Relaxed structures from a DFT study of Fe on Al's site at the top of the slip by [001] on (110) in RuAl (Pm-3m)

They can include metastable forms and reference structures, such as a clean host or a free molecule. Learned potentials proposed many of the starting structures, and made any amorphous part.

A guest at one site (Al59FeRu60, net moment 7.4 μB), relaxed in r2SCAN with the slip held:
120
Lattice="0 8.4377 0 -8.9495 0 0 -1.4916 0 21.4073" pbc="T T T"
Al -4.476 0 1.021
Al -1.491 0.001 1.022
Ru -2.984 2.109 1.031
Al -7.458 4.225 1.015
Al -4.476 4.218 1.021
Al -1.491 4.218 1.022
Ru -2.983 6.328 1.041
Al -7.458 8.431 1.015
Ru -8.94 2.109 1.059
Ru -5.975 2.109 1.058
Ru -8.953 6.328 1.057
Ru -5.962 6.328 1.056
Ru -8.936 0.023 3.124
Ru -5.979 0.024 3.124
Ru -8.936 4.195 3.124
Ru -5.979 4.195 3.124
Ru -2.984 4.221 3.122
Ru -2.984 8.435 3.122
Fe -7.459 2.109 3.153
Al -4.467 2.109 3.157
Al -1.499 2.109 3.157
Al -7.457 6.328 3.16
Al -4.466 6.328 3.16
Al -1.501 6.328 3.161
Al -4.474 0.003 5.227
Al -1.492 0.001 5.226
Ru -8.935 2.109 5.241
Ru -5.983 2.109 5.24
Al -7.458 4.231 5.233
Al -4.474 4.216 5.227
Al -1.492 4.218 5.226
Al -7.458 8.426 5.233
Ru -2.981 2.109 5.275
Ru -8.955 6.328 5.257
Ru -5.96 6.328 5.257
Ru -2.985 6.328 5.269
Ru -8.951 0.008 7.332
Ru -5.963 0.008 7.334
Ru -8.951 4.211 7.332
Ru -5.963 4.21 7.334
Ru -2.982 4.22 7.339
Ru -2.982 8.436 7.339
Al -7.459 2.109 7.381
Al -4.47 2.109 7.395
Al -1.498 2.109 7.396
Al -7.458 6.328 7.378
Al -4.48 6.328 7.384
Al -1.488 6.328 7.382
Al -7.458 0 9.3
Al -4.475 -0.001 9.306
Al -7.458 4.219 9.3
Al -4.475 4.219 9.306
Al -1.49 4.22 9.306
Al -1.49 8.437 9.306
Ru -8.95 2.109 9.611
Ru -5.97 2.109 9.613
Ru -2.983 2.109 9.617
Ru -8.945 6.328 9.607
Ru -5.97 6.328 9.608
Ru -2.983 6.328 9.614
Ru -4.475 0 11.749
Ru -1.491 0.001 11.749
Ru -7.457 4.22 11.746
Ru -4.475 4.219 11.749
Ru -1.491 4.218 11.749
Ru -7.457 8.437 11.746
Al -8.949 2.109 12.053
Al -5.967 2.109 12.055
Al -2.984 2.109 12.058
Al -8.951 6.328 12.053
Al -5.967 6.328 12.054
Al -2.983 6.328 12.057
Al -8.949 0 13.974
Al -5.966 0 13.974
Al -2.982 0 13.975
Ru -7.459 2.109 14.022
Ru -4.476 2.109 14.024
Ru -1.491 2.109 14.023
Al -8.949 4.219 13.974
Al -5.966 4.219 13.974
Al -2.982 4.219 13.975
Ru -7.459 6.328 14.024
Ru -4.476 6.328 14.025
Ru -1.492 6.328 14.025
Ru -7.458 0 16.094
Ru -4.475 -0.001 16.095
Ru -1.491 0 16.094
Al -8.95 2.109 16.134
Al -5.968 2.109 16.131
Al -2.981 2.109 16.131
Ru -7.458 4.219 16.094
Ru -4.475 4.22 16.095
Ru -1.491 4.219 16.094
Al -8.95 6.328 16.136
Al -5.968 6.328 16.137
Al -2.982 6.328 16.137
Al -8.95 0.001 18.208
Al -5.966 0 18.205
Al -2.983 -0.001 18.205
Ru -7.458 2.109 18.236
Ru -4.474 2.109 18.233
Ru -1.492 2.109 18.237
Al -8.95 4.218 18.208
Al -5.966 4.219 18.205
Al -2.983 4.22 18.205
Ru -7.459 6.328 18.244
Ru -4.475 6.328 18.243
Ru -1.492 6.328 18.245
Ru -7.456 0.005 20.326
Ru -1.494 0.005 20.326
Al -8.949 2.109 20.344
Al -5.961 2.109 20.331
Al -2.988 2.109 20.332
Ru -7.456 4.214 20.326
Ru -4.475 4.221 20.322
Ru -1.494 4.214 20.326
Al -5.971 6.328 20.35
Al -2.978 6.328 20.35
Ru -4.475 8.435 20.322
Al -8.949 6.328 20.352

A guest at one site (Al59FeRu60, net moment 8.8 μB), relaxed in r2SCAN with the slip held:
120
Lattice="0 8.4377 0 -8.9495 0 0 -1.4916 0 21.4073" pbc="T T T"
Al -7.458 0 1.018
Al -4.476 0 1.016
Al -1.491 0 1.015
Ru -8.948 2.11 1.041
Ru -5.967 2.11 1.041
Ru -2.983 2.11 1.04
Al -7.458 4.219 1.02
Al -4.476 4.219 1.019
Al -1.491 4.219 1.019
Ru -8.948 6.328 1.041
Ru -5.967 6.328 1.041
Ru -2.983 6.328 1.04
Ru -8.95 0 3.119
Ru -5.966 0 3.119
Ru -2.983 0 3.116
Ru -8.95 4.219 3.125
Ru -5.965 4.219 3.125
Ru -2.982 4.219 3.122
Al -7.458 2.111 3.162
Al -4.476 2.11 3.158
Al -1.491 2.11 3.158
Al -7.458 6.327 3.162
Al -4.476 6.328 3.158
Al -1.491 6.328 3.158
Al -7.458 0 5.216
Al -4.469 0 5.219
Al -1.497 0 5.219
Al -7.457 4.219 5.226
Al -4.475 4.219 5.228
Al -1.491 4.219 5.228
Ru -8.951 2.105 5.273
Ru -5.965 2.104 5.273
Ru -2.984 2.11 5.265
Ru -8.951 6.333 5.273
Ru -5.965 6.334 5.273
Ru -2.984 6.328 5.265
Ru -8.936 0 7.342
Ru -5.98 0 7.343
Ru -2.983 0 7.338
Ru -8.949 4.219 7.341
Ru -5.965 4.219 7.342
Ru -2.982 4.219 7.337
Al -7.458 2.118 7.386
Al -4.469 2.11 7.382
Al -1.498 2.11 7.382
Al -7.458 6.32 7.386
Al -4.469 6.328 7.382
Al -1.498 6.328 7.382
Fe -7.458 0 9.326
Al -4.479 0 9.308
Al -1.487 0 9.309
Al -7.458 4.219 9.312
Al -4.468 4.219 9.306
Al -1.498 4.219 9.306
Ru -8.945 2.102 9.604
Ru -5.972 2.1 9.606
Ru -2.983 2.105 9.615
Ru -8.945 6.336 9.604
Ru -5.972 6.338 9.606
Ru -2.983 6.333 9.615
Ru -4.489 0 11.747
Ru -1.478 0 11.748
Ru -4.469 4.219 11.748
Ru -1.496 4.219 11.747
Ru -7.458 0 11.763
Ru -7.458 4.219 11.754
Al -8.955 2.118 12.054
Al -5.961 2.119 12.054
Al -2.983 2.105 12.057
Al -8.955 6.319 12.054
Al -5.961 6.319 12.054
Al -2.983 6.332 12.057
Al -8.956 0 13.983
Al -5.959 0 13.983
Al -2.983 0 13.972
Ru -7.458 2.106 14.021
Ru -4.475 2.11 14.025
Ru -1.492 2.109 14.025
Al -8.951 4.219 13.973
Al -5.964 4.219 13.972
Al -2.982 4.219 13.972
Ru -7.458 6.331 14.021
Ru -4.475 6.328 14.025
Ru -1.492 6.328 14.025
Ru -7.458 0 16.094
Ru -4.473 0 16.096
Ru -1.493 0 16.096
Al -8.95 2.11 16.134
Al -5.967 2.11 16.134
Al -2.983 2.11 16.135
Ru -7.457 4.219 16.09
Ru -4.474 4.219 16.093
Ru -1.492 4.219 16.093
Al -8.95 6.328 16.134
Al -5.967 6.328 16.134
Al -2.983 6.328 16.135
Al -8.949 0 18.203
Al -5.967 0 18.203
Al -2.983 0 18.205
Ru -7.458 2.11 18.239
Ru -4.475 2.11 18.24
Ru -1.492 2.109 18.24
Al -8.949 4.219 18.201
Al -5.966 4.219 18.202
Al -2.983 4.219 18.203
Ru -7.458 6.327 18.239
Ru -4.475 6.328 18.24
Ru -1.492 6.328 18.24
Ru -7.459 0 20.32
Ru -4.476 0 20.32
Ru -1.491 0 20.32
Al -8.949 2.11 20.343
Al -5.967 2.11 20.343
Al -2.982 2.11 20.344
Ru -7.459 4.219 20.32
Ru -4.475 4.219 20.321
Ru -1.491 4.219 20.321
Al -8.949 6.328 20.343
Al -5.967 6.328 20.343
Al -2.982 6.328 20.344

A guest at one site (Al59FeRu60, net moment 7.6 μB), relaxed in r2SCAN with the slip held:
120
Lattice="0 8.4377 0 -8.9495 0 0 -1.4916 0 21.4073" pbc="T T T"
Al -4.475 0.001 1.019
Al -1.491 0 1.02
Ru -8.948 2.109 1.039
Ru -5.967 2.109 1.039
Ru -2.983 2.109 1.033
Al -7.459 4.22 1.025
Al -4.475 4.218 1.019
Al -1.491 4.218 1.02
Ru -8.95 6.328 1.045
Ru -5.965 6.328 1.046
Ru -2.983 6.328 1.042
Al -7.459 8.436 1.025
Ru -8.952 0.005 3.129
Ru -5.963 0.006 3.129
Al -4.469 2.109 3.149
Al -1.497 2.109 3.15
Ru -8.952 4.213 3.129
Ru -5.963 4.213 3.129
Ru -2.983 4.221 3.122
Ru -2.983 8.436 3.122
Al -7.459 2.109 3.159
Al -7.458 6.328 3.165
Al -4.478 6.328 3.163
Al -1.488 6.328 3.162
Al -4.472 0.003 5.227
Al -1.494 0.003 5.227
Al -7.458 4.231 5.221
Al -4.472 4.216 5.227
Al -1.494 4.216 5.227
Al -7.458 8.425 5.221
Ru -8.932 2.109 5.3
Ru -5.985 2.109 5.298
Ru -2.983 2.109 5.262
Ru -8.956 6.328 5.283
Ru -5.96 6.328 5.284
Ru -2.983 6.328 5.269
Ru -8.942 0.018 7.332
Ru -5.972 0.016 7.333
Ru -8.942 4.201 7.332
Ru -5.972 4.202 7.333
Ru -2.983 4.224 7.337
Ru -2.983 8.432 7.337
Fe -7.455 2.109 7.397
Al -4.467 2.109 7.391
Al -1.503 2.109 7.39
Al -7.459 6.328 7.39
Al -4.468 6.328 7.394
Al -1.499 6.328 7.393
Al -7.458 0.014 9.306
Al -7.458 4.205 9.306
Al -4.472 4.223 9.305
Al -1.493 4.223 9.304
Al -4.472 8.434 9.305
Al -1.493 8.433 9.304
Ru -8.967 2.109 9.589
Ru -5.95 2.109 9.596
Ru -2.982 2.109 9.616
Ru -8.945 6.328 9.609
Ru -5.974 6.328 9.609
Ru -2.982 6.328 9.613
Ru -4.475 0.001 11.747
Ru -1.493 0.001 11.745
Ru -7.455 4.226 11.749
Ru -4.475 4.218 11.747
Ru -1.493 4.218 11.745
Ru -7.455 8.43 11.749
Al -8.948 2.109 12.043
Al -5.968 2.109 12.046
Al -2.984 2.109 12.056
Al -8.954 6.328 12.056
Al -5.963 6.328 12.056
Al -2.984 6.328 12.056
Al -8.95 0 13.971
Al -5.965 0 13.974
Al -2.982 0.002 13.973
Ru -7.459 2.109 14.016
Ru -4.477 2.109 14.021
Ru -1.489 2.109 14.02
Al -8.95 4.219 13.971
Al -5.965 4.219 13.974
Al -2.982 4.217 13.973
Ru -7.459 6.328 14.023
Ru -4.475 6.328 14.025
Ru -1.494 6.328 14.025
Ru -7.458 0 16.091
Ru -4.475 0 16.093
Ru -1.491 0 16.092
Al -8.949 2.109 16.131
Al -5.967 2.109 16.131
Al -2.984 2.109 16.131
Ru -7.458 4.219 16.091
Ru -4.475 4.219 16.093
Ru -1.491 4.219 16.092
Al -8.95 6.328 16.134
Al -5.967 6.328 16.135
Al -2.983 6.328 16.137
Al -8.949 0 18.202
Al -5.967 0 18.202
Al -2.982 0 18.202
Ru -7.458 2.109 18.237
Ru -4.475 2.109 18.238
Ru -1.491 2.109 18.237
Al -8.949 4.218 18.202
Al -5.967 4.218 18.202
Al -2.982 4.219 18.202
Ru -7.459 6.328 18.24
Ru -4.476 6.328 18.242
Ru -1.491 6.328 18.241
Ru -7.459 0 20.321
Ru -4.475 0 20.321
Ru -1.491 0 20.321
Al -8.95 2.109 20.343
Al -5.968 2.109 20.34
Al -2.98 2.109 20.34
Ru -7.459 4.219 20.321
Ru -4.475 4.219 20.321
Ru -1.491 4.219 20.321
Al -8.949 6.328 20.347
Al -5.968 6.328 20.347
Al -2.981 6.328 20.347

A guest at one site (Al59FeRu60, net moment 2 μB), relaxed in r2SCAN with the slip held:
120
Lattice="0 8.4377 0 -8.9495 0 0 -1.4916 0 21.4073" pbc="T T T"
Al -7.459 0 1.024
Al -4.469 0 1.009
Al -1.498 0 1.012
Ru -8.952 2.103 1.045
Ru -5.963 2.103 1.045
Ru -2.983 2.111 1.04
Al -7.459 4.219 1.025
Al -4.48 4.219 1.024
Al -1.487 4.219 1.022
Ru -8.952 6.335 1.045
Ru -5.963 6.335 1.045
Ru -2.983 6.327 1.04
Ru -5.979 0 3.145
Ru -2.985 0 3.118
Ru -8.956 4.219 3.138
Ru -5.961 4.219 3.136
Ru -2.982 4.219 3.121
Ru -8.934 0 3.151
Al -7.458 2.12 3.151
Al -4.475 2.109 3.159
Al -1.492 2.107 3.159
Al -7.458 6.318 3.151
Al -4.475 6.329 3.159
Al -1.492 6.331 3.159
Fe -7.455 0 5.218
Al -4.469 0 5.23
Al -1.499 0 5.229
Al -7.458 4.219 5.226
Al -4.464 4.219 5.225
Al -1.502 4.219 5.227
Ru -8.935 2.086 5.268
Ru -5.981 2.086 5.269
Ru -2.984 2.111 5.269
Ru -2.984 6.327 5.269
Ru -8.935 6.352 5.268
Ru -5.981 6.352 5.269
Ru -8.94 0 7.322
Ru -5.975 0 7.324
Ru -2.981 0 7.345
Ru -8.952 4.219 7.325
Ru -5.961 4.219 7.324
Ru -2.983 4.219 7.339
Al -7.459 2.114 7.394
Al -4.475 2.108 7.385
Al -1.493 2.11 7.384
Al -7.459 6.324 7.394
Al -4.475 6.33 7.385
Al -1.493 6.328 7.384
Al -7.459 0 9.305
Al -4.47 0 9.311
Al -1.494 0 9.311
Al -7.456 4.219 9.297
Al -4.477 4.219 9.303
Al -1.489 4.219 9.303
Ru -8.953 2.107 9.608
Ru -5.965 2.107 9.608
Ru -2.983 2.111 9.611
Ru -8.953 6.33 9.608
Ru -5.965 6.331 9.608
Ru -2.983 6.327 9.611
Ru -7.456 0 11.747
Ru -7.457 4.219 11.74
Ru -4.474 4.219 11.746
Ru -1.496 4.219 11.746
Ru -4.475 0 11.752
Ru -1.488 0 11.751
Al -8.95 2.111 12.053
Al -5.967 2.11 12.053
Al -2.984 2.109 12.055
Al -8.95 6.327 12.053
Al -5.967 6.328 12.053
Al -2.984 6.329 12.055
Al -8.948 0 13.975
Al -5.966 0 13.976
Al -2.982 0 13.976
Ru -7.459 2.11 14.022
Ru -4.476 2.11 14.022
Ru -1.492 2.11 14.023
Al -8.95 4.219 13.971
Al -5.965 4.219 13.973
Al -2.983 4.219 13.976
Ru -7.459 6.327 14.022
Ru -4.476 6.328 14.022
Ru -1.492 6.328 14.023
Ru -7.458 0 16.093
Ru -4.475 0 16.094
Ru -1.49 0 16.093
Al -8.95 2.109 16.134
Al -5.967 2.109 16.134
Al -2.983 2.11 16.134
Ru -7.459 4.219 16.092
Ru -4.476 4.219 16.094
Ru -1.491 4.219 16.093
Al -8.95 6.328 16.134
Al -5.967 6.328 16.134
Al -2.983 6.328 16.134
Al -8.949 0 18.204
Al -5.969 0 18.201
Al -2.981 0 18.201
Ru -7.458 2.11 18.24
Ru -4.475 2.11 18.241
Ru -1.491 2.109 18.24
Al -8.95 4.219 18.203
Al -5.967 4.219 18.204
Al -2.982 4.219 18.204
Ru -7.458 6.328 18.24
Ru -4.475 6.328 18.241
Ru -1.491 6.328 18.24
Ru -7.459 0 20.32
Ru -4.475 0 20.315
Ru -1.491 0 20.32
Al -8.95 2.11 20.349
Al -5.967 2.11 20.344
Al -2.982 2.11 20.345
Ru -7.458 4.219 20.325
Ru -4.476 4.219 20.323
Ru -1.492 4.219 20.324
Al -8.95 6.327 20.349
Al -5.967 6.328 20.344
Al -2.982 6.328 20.345

A guest at one site (Al59FeRu60, net moment 7.6 μB), relaxed in r2SCAN with the slip held:
120
Lattice="0 8.4377 0 -8.9495 0 0 -1.4916 0 21.4073" pbc="T T T"
Fe -7.457 0 1.025
Al -4.468 0 1.019
Al -1.499 0 1.018
Ru -8.937 2.086 1.041
Ru -5.979 2.086 1.04
Ru -2.983 2.111 1.04
Al -7.458 4.219 1.019
Al -4.466 4.219 1.019
Al -1.502 4.219 1.018
Ru -2.983 6.327 1.04
Ru -8.937 6.351 1.041
Ru -5.979 6.351 1.04
Ru -8.94 0 3.102
Ru -5.977 0 3.103
Ru -2.982 0 3.128
Ru -8.952 4.219 3.109
Ru -5.962 4.219 3.109
Ru -2.983 4.219 3.122
Al -7.458 2.117 3.163
Al -4.475 2.109 3.156
Al -1.492 2.109 3.156
Al -7.458 6.321 3.163
Al -4.475 6.329 3.156
Al -1.492 6.328 3.156
Al -7.458 0 5.225
Al -4.466 0 5.24
Al -1.499 0 5.239
Al -7.457 4.219 5.222
Al -4.479 4.219 5.223
Al -1.488 4.219 5.222
Ru -8.953 2.104 5.262
Ru -5.964 2.103 5.262
Ru -2.983 2.112 5.266
Ru -8.953 6.334 5.262
Ru -5.964 6.335 5.262
Ru -2.983 6.326 5.266
Ru -8.947 0 7.34
Ru -5.968 0 7.34
Ru -2.983 0 7.345
Ru -8.95 4.219 7.333
Ru -5.964 4.219 7.333
Ru -2.982 4.219 7.337
Al -7.458 2.111 7.38
Al -4.475 2.109 7.385
Al -1.493 2.109 7.385
Al -7.458 6.327 7.38
Al -4.475 6.329 7.385
Al -1.493 6.329 7.385
Al -7.458 0 9.307
Al -4.477 0 9.308
Al -1.489 0 9.308
Al -7.458 4.219 9.301
Al -4.476 4.219 9.304
Al -1.49 4.219 9.304
Ru -8.949 2.11 9.613
Ru -5.968 2.11 9.614
Ru -2.983 2.11 9.613
Ru -8.949 6.328 9.613
Ru -5.968 6.327 9.614
Ru -2.983 6.328 9.613
Ru -7.456 0 11.749
Ru -4.475 0 11.75
Ru -1.489 0 11.749
Ru -7.459 4.219 11.746
Ru -4.475 4.219 11.748
Ru -1.492 4.219 11.748
Al -8.95 2.11 12.056
Al -5.967 2.11 12.056
Al -2.984 2.11 12.056
Al -8.95 6.328 12.056
Al -5.967 6.327 12.056
Al -2.984 6.328 12.056
Al -8.949 0 13.975
Al -5.967 0 13.973
Al -2.98 0 13.972
Ru -7.459 2.11 14.025
Ru -4.476 2.11 14.025
Ru -1.492 2.109 14.024
Al -8.949 4.219 13.975
Al -5.967 4.219 13.975
Al -2.981 4.219 13.976
Ru -7.459 6.328 14.025
Ru -4.476 6.328 14.025
Ru -1.492 6.328 14.024
Ru -7.459 0 16.092
Ru -4.474 0 16.088
Ru -1.49 0 16.093
Al -8.95 2.11 16.14
Al -5.967 2.109 16.136
Al -2.982 2.11 16.136
Ru -7.457 4.219 16.096
Ru -4.475 4.219 16.095
Ru -1.492 4.219 16.096
Al -8.95 6.327 16.14
Al -5.967 6.328 16.136
Al -2.982 6.328 16.136
Al -8.95 0 18.206
Al -5.963 0 18.193
Al -2.986 0 18.195
Ru -7.456 2.104 18.245
Ru -4.475 2.11 18.241
Ru -1.494 2.104 18.245
Al -8.95 4.219 18.207
Al -5.97 4.219 18.207
Al -2.978 4.219 18.207
Ru -7.456 6.334 18.245
Ru -4.475 6.327 18.241
Ru -1.494 6.334 18.245
Ru -7.47 0 20.343
Ru -4.476 0 20.314
Ru -1.477 0 20.346
Al -8.949 2.118 20.339
Al -5.966 2.109 20.344
Al -2.983 2.108 20.345
Ru -7.454 4.219 20.333
Ru -4.475 4.219 20.319
Ru -1.498 4.219 20.334
Al -8.949 6.319 20.339
Al -5.966 6.329 20.344
Al -2.983 6.33 20.345
